Relaxed structures: Fm-3m Ni(100) on Pm-3m ZrRu(100)

9 cells of Ni(100) on 5 of ZrRu(100), with [01-1] along [012]; the film is strained by −1.1% and −1.1% in the plane and +1.2% along its normal. The learned potential PET-MAD placed the film on the substrate, for up to three pairs of terminations. DFT then relaxed up to 6 Å on each side of the interface, with the rest of the substrate held and the rest of the film rigid, and the same atoms of each slab alone.

The interface (Ni63Ru20Zr20), relaxed in r2SCAN+rVV10:
103
Lattice="3.2541 6.5082 0 -6.5082 3.2541 0 0 0 38.4" pbc="T T F"
Ru -1.629 1.621 7.287
Ru -4.883 4.875 7.287
Ru -1.629 4.875 7.287
Ru 1.625 4.875 7.287
Ru -1.629 8.129 7.287
Zr -3.255 3.247 8.54
Zr -0.001 3.247 8.54
Zr -3.255 6.502 8.54
Zr -0.001 6.502 8.54
Zr -3.255 9.756 8.54
Ru -1.628 1.624 10.273
Ru -4.882 4.878 10.273
Ru -1.628 4.878 10.273
Ru 1.626 4.878 10.273
Ru -1.628 8.133 10.273
Zr 0 0 11.831
Zr -3.254 3.254 11.831
Zr 0 3.254 11.831
Zr -3.254 6.508 11.831
Zr 0 6.508 11.831
Ru -1.63 1.631 13.504
Ru -4.88 4.884 13.505
Ru -1.629 4.882 13.504
Ru 1.626 4.884 13.495
Ru -1.628 8.141 13.505
Zr -0.003 0.009 15.107
Zr -3.256 3.26 15.12
Zr 0 3.258 15.107
Zr -3.253 6.516 15.107
Zr -0.004 6.513 15.106
Ru 1.625 4.892 16.707
Ru -1.641 1.64 16.752
Ru -4.871 4.887 16.76
Ru -1.633 4.878 16.753
Ru -1.626 8.156 16.759
Zr -0.109 0.058 18.408
Zr 0.1 3.238 18.412
Zr -3.25 3.258 18.39
Zr -0.044 6.415 18.412
Zr -3.223 6.622 18.408
Ni -1.117 2.219 20.442
Ni -5.358 4.42 20.405
Ni -2.144 5.441 20.436
Ni -1.091 7.709 20.413
Ni 0.023 4.444 20.589
Ni -4.367 6.59 20.599
Ni 1.134 6.566 20.59
Ni -3.255 8.706 20.602
Ni -3.24 3.32 20.753
Ni -0.503 0.628 22.285
Ni -2.697 1.668 22.308
Ni -4.893 2.773 22.307
Ni 0.529 2.758 22.285
Ni -1.589 3.87 22.309
Ni -3.793 4.972 22.307
Ni 1.635 4.95 22.317
Ni -0.55 6.06 22.284
Ni -2.68 7.091 22.285
Ni -3.242 3.321 24.038
Ni 0.012 4.41 24.045
Ni -4.332 6.576 24.044
Ni 1.1 6.575 24.045
Ni -3.243 8.74 24.044
Ni -1.074 2.232 24.051
Ni -5.411 4.409 24.052
Ni -2.155 5.49 24.051
Ni -1.077 7.66 24.052
Ni -0.531 0.609 25.794
Ni -2.7 1.694 25.794
Ni -4.87 2.779 25.794
Ni 0.554 2.779 25.794
Ni -1.616 3.864 25.794
Ni -3.785 4.948 25.794
Ni 1.638 4.948 25.794
Ni -0.531 6.033 25.794
Ni -2.7 7.118 25.794
Ni -1.073 2.236 27.55
Ni -3.243 3.321 27.55
Ni -5.412 4.406 27.55
Ni 0.011 4.406 27.55
Ni -2.158 5.49 27.55
Ni -4.327 6.575 27.55
Ni 1.096 6.575 27.55
Ni -1.073 7.66 27.55
Ni -3.243 8.745 27.55
Ni -0.531 0.609 29.306
Ni -2.7 1.694 29.306
Ni -4.87 2.779 29.306
Ni 0.554 2.779 29.306
Ni -1.616 3.864 29.306
Ni -3.785 4.948 29.306
Ni 1.638 4.948 29.306
Ni -0.531 6.033 29.306
Ni -2.7 7.118 29.306
Ni -1.073 2.236 31.062
Ni -3.243 3.321 31.062
Ni -5.412 4.406 31.062
Ni 0.011 4.406 31.062
Ni -2.158 5.49 31.062
Ni -4.327 6.575 31.062
Ni 1.096 6.575 31.062
Ni -1.073 7.66 31.062
Ni -3.243 8.745 31.062

The strained slab of Fm-3m Ni(100) alone (Ni63), relaxed in r2SCAN+rVV10:
63
Lattice="3.2541 6.5082 0 -6.5082 3.2541 0 0 0 24" pbc="T T F"
Ni -1.073 2.237 6.788
Ni -3.242 3.322 6.788
Ni -5.412 4.407 6.788
Ni 0.012 4.407 6.788
Ni -2.158 5.491 6.788
Ni -4.327 6.576 6.788
Ni 1.096 6.576 6.788
Ni -1.073 7.661 6.788
Ni -3.242 8.745 6.788
Ni -0.531 0.61 8.488
Ni -2.7 1.695 8.489
Ni -4.869 2.78 8.489
Ni 0.554 2.78 8.488
Ni -1.615 3.864 8.488
Ni -3.785 4.949 8.489
Ni 1.639 4.949 8.488
Ni -0.531 6.034 8.488
Ni -2.7 7.118 8.489
Ni -1.073 2.237 10.252
Ni -3.242 3.322 10.252
Ni -5.412 4.407 10.252
Ni 0.012 4.407 10.252
Ni -2.158 5.491 10.252
Ni -4.327 6.576 10.252
Ni 1.096 6.576 10.252
Ni -1.073 7.661 10.252
Ni -3.242 8.745 10.252
Ni -0.531 0.61 12
Ni -2.7 1.695 12
Ni -4.869 2.78 12
Ni 0.554 2.78 12
Ni -1.615 3.864 12
Ni -3.785 4.949 12
Ni 1.639 4.949 12
Ni -0.531 6.034 12
Ni -2.7 7.118 12
Ni -1.073 2.237 13.756
Ni -3.242 3.322 13.756
Ni -5.412 4.407 13.756
Ni 0.012 4.407 13.756
Ni -2.158 5.491 13.756
Ni -4.327 6.576 13.756
Ni 1.096 6.576 13.756
Ni -1.073 7.661 13.756
Ni -3.242 8.745 13.756
Ni -0.531 0.61 15.512
Ni -2.7 1.695 15.512
Ni -4.869 2.78 15.512
Ni 0.554 2.78 15.512
Ni -1.615 3.864 15.512
Ni -3.785 4.949 15.512
Ni 1.639 4.949 15.512
Ni -0.531 6.034 15.512
Ni -2.7 7.118 15.512
Ni -1.073 2.237 17.268
Ni -3.242 3.322 17.268
Ni -5.412 4.407 17.268
Ni 0.012 4.407 17.268
Ni -2.158 5.491 17.268
Ni -4.327 6.576 17.268
Ni 1.096 6.576 17.268
Ni -1.073 7.661 17.268
Ni -3.242 8.745 17.268

The interface (Ni63Ru20Zr20), relaxed in r2SCAN+rVV10:
103
Lattice="3.2541 6.5082 0 -6.5082 3.2541 0 0 0 38.4" pbc="T T F"
Zr 0 0.003 7.343
Zr -3.254 3.257 7.343
Zr 0 3.257 7.343
Zr -3.254 6.511 7.343
Zr 0 6.511 7.343
Ru -1.628 1.625 8.896
Ru -4.882 4.879 8.896
Ru -1.628 4.879 8.896
Ru 1.626 4.879 8.896
Ru -1.628 8.133 8.896
Zr -6.504 3.257 10.589
Zr -3.249 3.257 10.589
Zr 0.005 3.257 10.589
Zr -3.249 6.511 10.589
Zr 0.005 6.511 10.589
Ru -1.627 1.627 12.21
Ru -4.881 4.881 12.21
Ru -1.627 4.881 12.21
Ru 1.627 4.881 12.21
Ru -1.627 8.135 12.21
Zr -3.255 3.255 13.836
Zr -0.007 0.005 13.875
Zr 0.005 3.252 13.876
Zr -3.252 6.515 13.876
Zr -0.004 6.504 13.876
Ru -1.636 1.622 15.407
Ru -4.875 4.892 15.407
Ru -1.621 4.876 15.408
Ru -1.636 8.146 15.407
Ru 1.626 4.884 15.452
Zr -3.257 3.257 17.061
Zr -0.028 0.051 17.177
Zr 0.025 3.214 17.178
Zr -3.211 6.539 17.178
Zr -0.048 6.487 17.179
Ru -1.784 1.601 18.497
Ru -1.597 4.728 18.498
Ru -4.726 4.92 18.497
Ru -1.663 8.295 18.496
Ru 1.625 4.891 18.587
Ni -3.257 3.276 20.285
Ni -0.027 4.4 20.482
Ni -4.379 6.5 20.48
Ni 1.124 6.554 20.482
Ni -3.227 8.659 20.48
Ni -1.037 2.246 20.62
Ni -5.476 4.308 20.626
Ni -2.222 5.497 20.62
Ni -1.03 7.566 20.626
Ni -0.553 0.542 22.292
Ni -2.692 1.669 22.265
Ni -4.863 2.716 22.265
Ni 0.55 2.756 22.291
Ni -1.647 3.838 22.264
Ni -3.815 4.885 22.264
Ni 1.628 4.902 22.254
Ni -0.52 5.979 22.292
Ni -2.734 7.081 22.291
Ni -1.085 2.195 24.02
Ni -3.254 3.277 24.027
Ni -5.424 4.358 24.019
Ni 0.002 4.358 24.028
Ni -2.173 5.446 24.02
Ni -4.336 6.532 24.028
Ni 1.081 6.528 24.029
Ni -1.081 7.615 24.019
Ni -3.256 8.703 24.029
Ni -0.542 0.565 25.772
Ni -2.712 1.649 25.772
Ni -4.881 2.734 25.772
Ni 0.542 2.734 25.772
Ni -1.627 3.819 25.772
Ni -3.797 4.904 25.772
Ni 1.627 4.904 25.772
Ni -0.543 5.988 25.772
Ni -2.712 7.073 25.772
Ni -1.085 2.192 27.528
Ni -3.254 3.276 27.528
Ni -5.424 4.361 27.528
Ni 0 4.361 27.528
Ni -2.17 5.446 27.528
Ni -4.339 6.53 27.528
Ni 1.085 6.53 27.528
Ni -1.085 7.615 27.528
Ni -3.254 8.7 27.528
Ni -0.542 0.565 29.284
Ni -2.712 1.649 29.284
Ni -4.881 2.734 29.284
Ni 0.542 2.734 29.284
Ni -1.627 3.819 29.284
Ni -3.797 4.904 29.284
Ni 1.627 4.904 29.284
Ni -0.543 5.988 29.284
Ni -2.712 7.073 29.284
Ni -1.085 2.192 31.04
Ni -3.254 3.276 31.04
Ni -5.424 4.361 31.04
Ni 0 4.361 31.04
Ni -2.17 5.446 31.04
Ni -4.339 6.53 31.04
Ni 1.085 6.53 31.04
Ni -1.085 7.615 31.04
Ni -3.254 8.7 31.04
